Relaxed structures: R-3 SbI3(0001) on P63/mmc MoTe2(0001)

3 cells of SbI3(0001) on 13 of MoTe2(0001), with [1-100] along [7-5-20]; the film is strained by −0.7% and −0.7% in the plane and +0.6% along its normal. The learned potential PET-MAD placed the film on the substrate, for up to three pairs of terminations. DFT then relaxed up to 6 Å on each side of the interface, with the rest of the substrate held and the rest of the film rigid, and the same atoms of each slab alone.

The interface (54 I, 52 Mo, 18 Sb and 104 Te atoms), relaxed in r2SCAN+rVV10:
228
Lattice="-3.5458 12.2831 0 -8.8645 -9.2123 0 0 0 60.48" pbc="T T F"
Te -8.87 -5.118 7.338
Te -5.324 -5.118 7.338
Te -10.642 -2.047 7.338
Te -7.097 -2.047 7.338
Te -3.551 -2.047 7.338
Te -8.87 1.024 7.338
Te -5.324 1.024 7.338
Te -1.778 1.024 7.338
Te -10.642 4.094 7.338
Te -7.097 4.094 7.338
Te -3.551 4.094 7.338
Te -5.324 7.165 7.338
Te -3.551 10.236 7.338
Mo -8.871 -7.164 9.128
Mo -7.099 -4.094 9.128
Mo -8.871 -1.023 9.128
Mo -5.326 -1.023 9.128
Mo -1.78 -1.023 9.128
Mo -10.644 2.048 9.128
Mo -7.099 2.048 9.128
Mo -3.553 2.048 9.128
Mo -8.872 5.119 9.128
Mo -5.326 5.119 9.128
Mo -1.78 5.119 9.128
Mo -7.099 8.19 9.128
Mo -3.553 8.19 9.128
Te -8.87 -5.118 10.921
Te -5.325 -5.118 10.921
Te -10.643 -2.047 10.921
Te -7.098 -2.047 10.921
Te -3.552 -2.047 10.921
Te -8.87 1.024 10.921
Te -5.325 1.023 10.921
Te -1.779 1.024 10.921
Te -10.643 4.094 10.921
Te -7.098 4.094 10.921
Te -3.552 4.094 10.921
Te -5.325 7.165 10.921
Te -3.552 10.236 10.921
Te -8.865 -7.165 14.399
Te -7.092 -4.094 14.399
Te -8.865 -1.024 14.399
Te -5.319 -1.024 14.399
Te -1.773 -1.024 14.399
Te -10.638 2.047 14.399
Te -7.092 2.047 14.399
Te -3.546 2.047 14.399
Te -8.865 5.118 14.399
Te -5.319 5.118 14.399
Te -1.773 5.118 14.399
Te -7.092 8.189 14.399
Te -3.546 8.189 14.399
Mo -8.865 -5.118 16.195
Mo -5.319 -5.118 16.195
Mo -10.637 -2.047 16.195
Mo -7.092 -2.047 16.195
Mo -3.546 -2.047 16.195
Mo -8.865 1.024 16.195
Mo -5.319 1.024 16.195
Mo -1.773 1.024 16.195
Mo -10.637 4.094 16.195
Mo -7.092 4.094 16.195
Mo -3.546 4.094 16.195
Mo -5.319 7.165 16.195
Mo -3.546 10.236 16.195
Te -8.865 -7.165 17.99
Te -7.092 -4.094 17.99
Te -8.865 -1.024 17.99
Te -5.319 -1.024 17.99
Te -1.773 -1.024 17.99
Te -10.638 2.047 17.99
Te -7.092 2.047 17.99
Te -3.546 2.047 17.99
Te -8.865 5.118 17.99
Te -5.319 5.118 17.99
Te -1.773 5.118 17.99
Te -7.092 8.189 17.99
Te -3.546 8.189 17.99
Te -8.865 -5.118 21.519
Te -5.319 -5.118 21.519
Te -10.637 -2.047 21.519
Te -7.092 -2.047 21.519
Te -3.546 -2.047 21.519
Te -8.865 1.024 21.519
Te -5.319 1.024 21.519
Te -1.773 1.024 21.519
Te -10.637 4.094 21.519
Te -7.092 4.094 21.519
Te -3.546 4.094 21.519
Te -5.319 7.165 21.519
Te -3.546 10.236 21.519
Mo -8.865 -7.165 23.314
Mo -7.092 -4.094 23.314
Mo -8.865 -1.024 23.314
Mo -5.319 -1.024 23.314
Mo -1.773 -1.024 23.314
Mo -10.638 2.047 23.314
Mo -7.092 2.047 23.314
Mo -3.546 2.047 23.314
Mo -8.865 5.118 23.314
Mo -5.319 5.118 23.314
Mo -1.773 5.118 23.314
Mo -7.092 8.189 23.314
Mo -3.546 8.189 23.314
Te -8.865 -5.118 25.11
Te -5.319 -5.118 25.11
Te -10.637 -2.047 25.11
Te -7.092 -2.047 25.11
Te -3.546 -2.047 25.11
Te -8.865 1.024 25.11
Te -5.319 1.024 25.11
Te -1.773 1.024 25.11
Te -10.637 4.094 25.11
Te -7.092 4.094 25.11
Te -3.546 4.094 25.11
Te -5.319 7.165 25.11
Te -3.546 10.236 25.11
Te -8.863 -7.171 28.582
Te -7.077 -4.105 28.584
Te -8.843 -1.035 28.556
Te -5.301 -1.026 28.581
Te -1.774 -1.029 28.578
Te -10.635 2.045 28.553
Te -3.532 2.044 28.59
Te -7.07 2.053 28.566
Te -8.853 5.119 28.579
Te -5.298 5.109 28.585
Te -1.756 5.097 28.581
Te -7.081 8.18 28.586
Te -3.536 8.171 28.565
Mo -8.854 1.023 30.335
Mo -8.847 -5.128 30.382
Mo -5.306 -5.123 30.382
Mo -10.615 -2.058 30.352
Mo -7.075 -2.05 30.366
Mo -3.537 -2.057 30.379
Mo -5.31 1.024 30.374
Mo -1.766 1.012 30.383
Mo -10.632 4.086 30.359
Mo -7.081 4.095 30.37
Mo -3.527 4.087 30.386
Mo -5.303 7.155 30.373
Mo -3.537 10.222 30.35
Te -8.85 -1.011 32.129
Te -10.629 2.029 32.125
Te -7.102 2.047 32.144
Te -3.513 8.175 32.14
Te -8.851 -7.184 32.169
Te -7.076 -4.09 32.17
Te -5.31 -1.02 32.165
Te -1.754 -1.048 32.161
Te -3.539 2.038 32.18
Te -8.867 5.104 32.161
Te -5.305 5.111 32.17
Te -1.746 5.122 32.168
Te -7.072 8.176 32.174
I -8.005 -5.67 35.826
I -5.047 -2.689 35.833
I -2.014 0.458 35.83
I -3.282 4.486 35.818
I -7.343 5.539 35.837
I -4.467 8.684 35.836
I -9.179 -1.651 35.938
I -6.157 1.405 35.934
I -10.303 2.507 35.953
Sb -7.394 -3.343 37.641
Sb -1.476 2.819 37.63
Sb -5.591 3.843 37.621
Sb -6.803 7.936 37.628
Sb -3.837 11.018 37.636
Sb -8.542 0.764 37.703
I -8.595 -8.077 39.415
I -5.586 -5.049 39.409
I -9.737 -4.028 39.427
I -2.668 -1.973 39.395
I -10.935 0.115 39.432
I -3.809 2.156 39.417
I -7.943 3.128 39.445
I -5.019 6.239 39.391
I -6.806 -0.96 39.452
I -7.948 -5.723 42.776
I -5.023 -2.623 42.782
I -9.172 -1.637 42.777
I -2.08 0.411 42.777
I -6.175 1.443 42.776
I -10.342 2.495 42.782
I -3.25 4.542 42.782
I -7.399 5.528 42.777
I -4.402 8.608 42.776
Sb -4.428 -0.254 44.529
Sb -9.747 4.864 44.529
Sb -2.655 6.911 44.529
Sb -7.383 -3.329 44.59
Sb -5.611 3.836 44.59
Sb -3.838 11.002 44.59
I -8.561 -8.127 46.341
I -5.631 -5.025 46.346
I -9.731 -3.996 46.34
I -2.64 -1.948 46.34
I -6.788 -0.962 46.341
I -10.95 0.093 46.346
I -3.858 2.14 46.346
I -7.958 3.17 46.34
I -5.015 6.203 46.341
I -7.993 -5.728 49.674
I -5.001 -2.66 49.685
I -9.154 -1.601 49.677
I -2.063 0.446 49.677
I -6.22 1.437 49.674
I -10.32 2.458 49.685
I -3.228 4.505 49.685
I -7.381 5.564 49.677
I -4.447 8.603 49.674
Sb -8.561 0.765 51.433
Sb -1.469 2.813 51.433
Sb -6.788 7.931 51.433
Sb -4.428 -0.255 51.467
Sb -9.747 4.863 51.467
Sb -2.655 6.91 51.467
I -8.55 -8.097 53.218
I -5.605 -5.054 53.221
I -9.759 -4.003 53.221
I -2.668 -1.956 53.221
I -6.777 -0.932 53.218
I -10.924 0.064 53.221
I -3.833 2.111 53.221
I -7.986 3.162 53.221
I -5.004 6.233 53.218

The strained slab of R-3 SbI3(0001) alone (54 I and 18 Sb atoms), relaxed in r2SCAN+rVV10:
72
Lattice="-3.5458 12.2831 0 -8.8645 -9.2123 0 0 0 30.72" pbc="T T F"
I -7.969 -5.706 6.701
I -5.024 -2.668 6.698
I -9.129 -1.633 6.701
I -2.041 0.412 6.699
I -6.193 1.461 6.699
I -10.343 2.453 6.695
I -3.252 4.505 6.696
I -7.355 5.529 6.697
I -4.422 8.626 6.699
Sb -7.372 -3.335 8.459
Sb -8.553 0.762 8.482
Sb -1.467 2.807 8.482
Sb -5.598 3.832 8.458
Sb -6.781 7.923 8.484
Sb -3.825 10.998 8.457
I -8.574 -8.1 10.243
I -5.586 -5.034 10.243
I -9.743 -4.036 10.24
I -2.647 -1.991 10.241
I -6.799 -0.934 10.24
I -10.904 0.092 10.244
I -3.816 2.132 10.241
I -7.966 3.129 10.244
I -5.022 6.229 10.242
I -7.946 -5.728 13.58
I -5.021 -2.629 13.586
I -9.17 -1.643 13.581
I -2.079 0.405 13.581
I -6.173 1.437 13.58
I -10.34 2.489 13.586
I -3.248 4.536 13.586
I -7.397 5.523 13.581
I -4.4 8.602 13.58
Sb -4.426 -0.26 15.333
Sb -9.745 4.858 15.333
Sb -2.654 6.905 15.333
Sb -7.382 -3.335 15.394
Sb -5.609 3.83 15.394
Sb -3.836 10.996 15.394
I -8.56 -8.133 17.145
I -5.629 -5.031 17.15
I -9.73 -4.001 17.143
I -2.638 -1.954 17.143
I -6.787 -0.968 17.145
I -10.948 0.087 17.15
I -3.856 2.134 17.15
I -7.957 3.164 17.143
I -5.014 6.197 17.145
I -7.992 -5.734 20.478
I -5 -2.666 20.489
I -9.153 -1.607 20.481
I -2.061 0.44 20.481
I -6.219 1.432 20.478
I -10.318 2.452 20.489
I -3.227 4.499 20.489
I -7.38 5.558 20.481
I -4.446 8.597 20.478
Sb -8.559 0.76 22.237
Sb -1.468 2.807 22.237
Sb -6.787 7.925 22.237
Sb -4.427 -0.261 22.271
Sb -9.746 4.857 22.271
Sb -2.654 6.905 22.271
I -8.548 -8.103 24.021
I -5.604 -5.06 24.025
I -9.758 -4.009 24.025
I -2.666 -1.962 24.025
I -6.775 -0.938 24.021
I -10.923 0.058 24.025
I -3.831 2.105 24.025
I -7.985 3.156 24.025
I -5.002 6.227 24.021
